Relaxed structures: Im-3m Li(111) on P-6m2 MoP(10-11)

4 cells of Li(111) on 6 of MoP(10-11), with [1-21] along [10-1-2]; the film is strained by −0.5% and −1.4% in the plane and +0.6% along its normal. The learned potential PET-MAD placed the film on the substrate, for up to three pairs of terminations. DFT then relaxed up to 6 Å on each side of the interface, with the rest of the substrate held and the rest of the film rigid, and the same atoms of each slab alone.

The strained slab of Im-3m Li(111) alone (Li48), relaxed in r2SCAN+rVV10:
48
Lattice="0 8.4695 0 -9.6876 0 0 0 0 25.6" pbc="T T F"
Li -7.676 3.77 7.165
Li -2.832 3.77 7.165
Li -5.254 8.004 7.165
Li -0.41 8.004 7.165
Li -5.252 2.348 8.451
Li -0.408 2.348 8.451
Li -7.673 6.583 8.451
Li -2.83 6.583 8.451
Li -7.672 0.931 9.152
Li -2.828 0.931 9.152
Li -5.25 5.166 9.152
Li -0.406 5.166 9.152
Li -7.671 3.75 10.232
Li -2.827 3.75 10.232
Li -5.249 7.985 10.232
Li -0.405 7.985 10.232
Li -5.247 2.326 11.299
Li -0.403 2.326 11.299
Li -7.669 6.561 11.299
Li -2.825 6.561 11.299
Li -7.666 0.907 12.222
Li -2.822 0.907 12.222
Li -5.244 5.141 12.222
Li -0.401 5.141 12.222
Li -7.665 3.727 13.317
Li -2.821 3.727 13.317
Li -5.243 7.962 13.317
Li -0.399 7.962 13.317
Li -5.237 2.313 14.197
Li -0.393 2.313 14.197
Li -7.659 6.547 14.197
Li -2.815 6.547 14.197
Li -7.658 0.9 15.33
Li -2.814 0.9 15.33
Li -5.236 5.135 15.33
Li -0.392 5.135 15.33
Li -7.66 3.718 16.352
Li -2.816 3.718 16.352
Li -5.238 7.953 16.352
Li -0.394 7.953 16.352
Li -5.236 2.304 17.021
Li -0.392 2.304 17.021
Li -7.657 6.539 17.021
Li -2.814 6.539 17.021
Li -7.657 0.884 18.383
Li -2.813 0.884 18.383
Li -5.235 5.119 18.383
Li -0.391 5.119 18.383
